Relaxed point defects in Mg2ZnN2 (I4/mmm)

Each is one defect in a periodic cell, named by the atoms that it adds and removes. Nearby atoms may have rearranged, and its site needn't be the most stable one. Unless it was free, the lattice is the bulk crystal's, which may come from another functional.

One interstitial Zn atom (Mg48N48Zn25, charge +2), relaxed in r2SCAN:
121
Lattice="0 -7.8443 10.3375 0 7.8443 10.3375 -11.7665 -7.8443 0" pbc="T T T"
Zn -1.961 -1.906 1.194
N -7.856 -3.926 1.82
N -3.823 -3.817 1.852
N -0.118 -0.123 1.85
Mg -9.775 -7.868 2.587
Mg -7.847 -5.887 2.57
Mg -5.918 -3.909 2.583
Mg -11.682 -9.817 2.835
Mg -4.006 -1.972 2.832
Mg -1.96 0.078 2.857
N -9.838 -5.922 3.323
N -5.858 -5.853 3.323
N -5.941 -1.963 3.395
N -1.961 -1.965 3.4
Zn -9.736 -9.818 5.218
Zn -9.842 -5.898 5.155
Zn -5.854 -5.865 5.153
Zn -5.951 -1.957 5.217
Zn -1.965 -1.968 5.239
Zn -1.965 2.031 5.229
N -9.8 -9.807 7.024
N -9.817 -5.874 6.973
N -5.874 -5.887 6.972
N -1.961 -5.896 7.03
N -9.806 -1.961 6.993
N -5.888 -1.96 7.023
N -1.962 -1.961 7.032
N -1.962 1.978 7.036
Mg -5.894 -7.843 7.748
Mg -7.845 -5.881 7.737
Mg -11.762 -13.726 7.773
Mg -9.803 -11.773 7.766
Mg -11.755 -9.805 7.791
Mg -7.841 -9.804 7.783
Mg -9.804 -7.837 7.76
Mg -11.762 -5.881 7.777
Mg -3.927 -5.883 7.769
Mg -9.798 -3.92 7.755
Mg -5.886 -3.928 7.763
Mg -1.962 -3.932 7.792
Mg -7.848 -1.961 7.78
Mg -3.934 -1.961 7.791
Mg -5.885 0.007 7.764
Mg -1.961 0.011 7.792
Mg -3.927 1.963 7.778
Mg -1.962 3.934 7.773
N -11.765 -11.769 8.529
N -3.928 -7.851 8.544
N -11.764 -7.84 8.528
N -7.844 -7.832 8.519
N -7.844 -3.931 8.521
N -3.925 -3.927 8.528
N -7.845 0.01 8.521
N -3.925 0.003 8.528
N -11.763 -3.911 8.551
Zn -7.854 -11.788 10.336
Zn -3.878 -7.901 10.35
Zn -7.856 -7.824 10.335
Zn -7.828 -3.94 10.337
Zn -3.92 -3.93 10.343
Zn -0.003 -3.92 10.343
Zn -7.834 0.013 10.336
Zn -3.921 -0.009 10.343
Zn 0 0 10.343
Zn -3.88 3.983 10.356
Zn -0.041 3.982 10.36
Zn -0.037 7.785 10.353
N -3.8 -7.967 12.185
N -7.851 -7.846 12.157
N -7.831 -3.927 12.158
N -3.91 -3.93 12.16
N -0.01 -3.928 12.161
N -7.837 -0.004 12.158
N -3.914 0.003 12.16
N -0.007 0.005 12.16
N -0.098 4.027 12.193
Mg -9.819 -11.772 12.921
Mg -7.883 -9.808 12.917
Mg -5.912 -7.867 12.92
Mg -9.816 -7.843 12.921
Mg -7.84 -5.887 12.91
Mg -3.9 -5.866 12.919
Mg -0.02 -5.865 12.918
Mg -9.77 -3.911 12.922
Mg -5.868 -3.929 12.922
Mg -1.96 -3.897 12.932
Mg -7.804 -1.965 12.92
Mg -3.92 -1.962 12.93
Mg 0 -1.961 12.931
Mg -5.872 0.001 12.922
Mg -1.961 -0.023 12.927
Mg -3.907 1.939 12.921
Mg -0.014 1.939 12.925
Mg -1.961 3.844 13.148
N -9.817 -9.808 13.691
N -9.829 -5.855 13.666
N -5.848 -5.923 13.662
N -1.96 -5.837 13.747
N -9.746 -1.967 13.734
N -5.869 -1.964 13.691
N -1.96 -1.96 13.697
N -1.961 1.918 13.739
Zn -9.81 -9.811 15.511
Zn -9.839 -5.867 15.497
Zn -5.846 -5.905 15.494
Zn -5.876 -1.964 15.511
Zn -1.962 -1.953 15.516
Zn -1.961 1.895 15.559
N -9.816 -5.888 17.315
N -5.872 -5.877 17.312
N -5.884 -1.96 17.331
N -1.961 -1.958 17.337
Mg -11.759 -9.805 18.076
Mg -9.796 -7.845 18.088
Mg -7.844 -5.883 18.078
Mg -5.892 -3.92 18.09
Mg -3.93 -1.96 18.075
Mg -1.961 -0.007 18.105
N -11.761 -7.851 18.884
N -7.843 -3.932 18.858
N -3.927 -3.911 18.886

One Mg vacancy (Mg47N48Zn24, charge -2), relaxed in r2SCAN:
119
Lattice="0 -7.8443 10.3375 0 7.8443 10.3375 -11.7665 -7.8443 0" pbc="T T T"
N 0.001 -0.177 1.696
N -7.839 -3.943 1.805
N -3.9 -3.901 1.827
Mg -9.952 -7.682 2.583
Mg -7.789 -5.882 2.623
Mg -5.867 -3.915 2.568
Mg -3.879 -1.906 2.588
Mg -1.812 0.162 2.582
N -5.819 -5.884 3.35
N -5.883 -1.962 3.34
N -1.946 -1.937 3.361
N -9.595 -5.883 3.483
Zn -9.8 -9.767 5.169
Zn -5.869 -5.887 5.168
Zn -5.883 -1.962 5.156
Zn -1.965 -1.929 5.171
Zn -9.748 -5.882 5.255
Zn -2.017 1.959 5.256
N -9.795 -9.787 6.991
N -5.89 -5.885 6.991
N -1.983 -5.884 6.972
N -9.794 -1.978 6.993
N -5.883 -1.962 6.977
N -1.972 -1.944 6.993
N -9.812 -5.884 7.084
N -1.954 1.962 7.085
Mg -9.805 -11.764 7.726
Mg -7.842 -9.803 7.748
Mg -1.96 -3.92 7.728
Mg 0.001 -1.966 7.736
Mg -9.807 -7.845 7.787
Mg -5.883 -7.848 7.752
Mg -7.845 -5.884 7.782
Mg -3.923 -5.885 7.755
Mg -9.804 -3.923 7.785
Mg -5.881 -3.921 7.752
Mg -7.841 -1.964 7.751
Mg -3.924 -1.959 7.752
Mg -5.885 -0.003 7.751
Mg -1.962 0 7.786
Mg -3.921 1.961 7.782
Mg 0 1.961 7.81
Mg -1.96 3.923 7.788
N 0.001 -3.934 8.431
N -7.83 -7.854 8.534
N -3.922 -7.848 8.505
N -11.765 -3.898 8.548
N -7.827 -3.914 8.534
N -3.921 -3.923 8.507
N -7.845 -0.001 8.507
N -3.939 -0.009 8.534
N -0.002 -0.025 8.547
Zn -7.847 -11.769 10.331
Zn -3.919 -7.845 10.331
Zn -7.847 -3.896 10.349
Zn -3.916 -3.941 10.333
Zn 0 -3.885 10.26
Zn -7.848 0.016 10.333
Zn -3.919 -0.027 10.35
Zn -7.847 -7.875 10.35
Zn -11.764 -3.899 10.365
Zn -0.004 -0.026 10.365
Zn -3.919 3.952 10.35
N 0 -3.746 12.032
N -3.928 -7.825 12.143
N -3.926 -3.946 12.143
N -7.84 0.022 12.144
N -7.866 -7.867 12.165
N -11.765 -3.949 12.18
N -7.865 -3.902 12.164
N -3.901 -0.021 12.165
N -0.002 0.025 12.18
Mg -9.954 -11.93 12.92
Mg -7.888 -9.862 12.926
Mg -5.899 -7.854 12.906
Mg -7.868 -5.885 12.902
Mg -1.814 -4.087 12.92
Mg -5.898 -3.916 12.905
Mg -3.881 -2.019 12.923
Mg -7.886 -1.906 12.923
Mg -0.001 -1.945 12.896
Mg -5.869 -0.009 12.906
Mg -3.898 1.961 12.902
Mg 0 1.96 12.925
Mg 0.001 5.865 12.895
Mg -9.813 -7.865 12.951
Mg -3.977 -5.886 12.96
Mg -9.811 -3.905 12.955
Mg -1.956 -0.019 12.956
Mg -1.953 3.941 12.952
N -9.821 -9.831 13.698
N -9.806 -5.886 13.686
N -5.948 -5.885 13.687
N -5.883 -1.963 13.676
N -1.949 -1.988 13.696
N -9.818 -1.937 13.697
N -1.96 1.962 13.686
N -2.171 -5.886 13.821
Zn -9.801 -9.838 15.508
Zn -9.781 -5.891 15.498
Zn -5.897 -5.881 15.505
Zn -5.883 -1.962 15.493
Zn -1.967 -2.001 15.506
Zn -1.985 1.968 15.499
N -9.783 -5.884 17.309
N -5.876 -5.883 17.328
N -5.883 -1.962 17.313
N -1.972 -1.98 17.328
Mg -9.806 -7.847 18.066
Mg -7.842 -5.884 18.093
Mg -5.884 -3.92 18.09
Mg -3.924 -1.965 18.086
Mg 0 -1.958 18.074
Mg -1.961 -0.004 18.064
Mg 0.001 1.96 18.052
N -7.845 -3.92 18.843
N 0 0.01 18.77
N -3.937 -3.914 18.872
Zn -0.001 -0.038 20.598
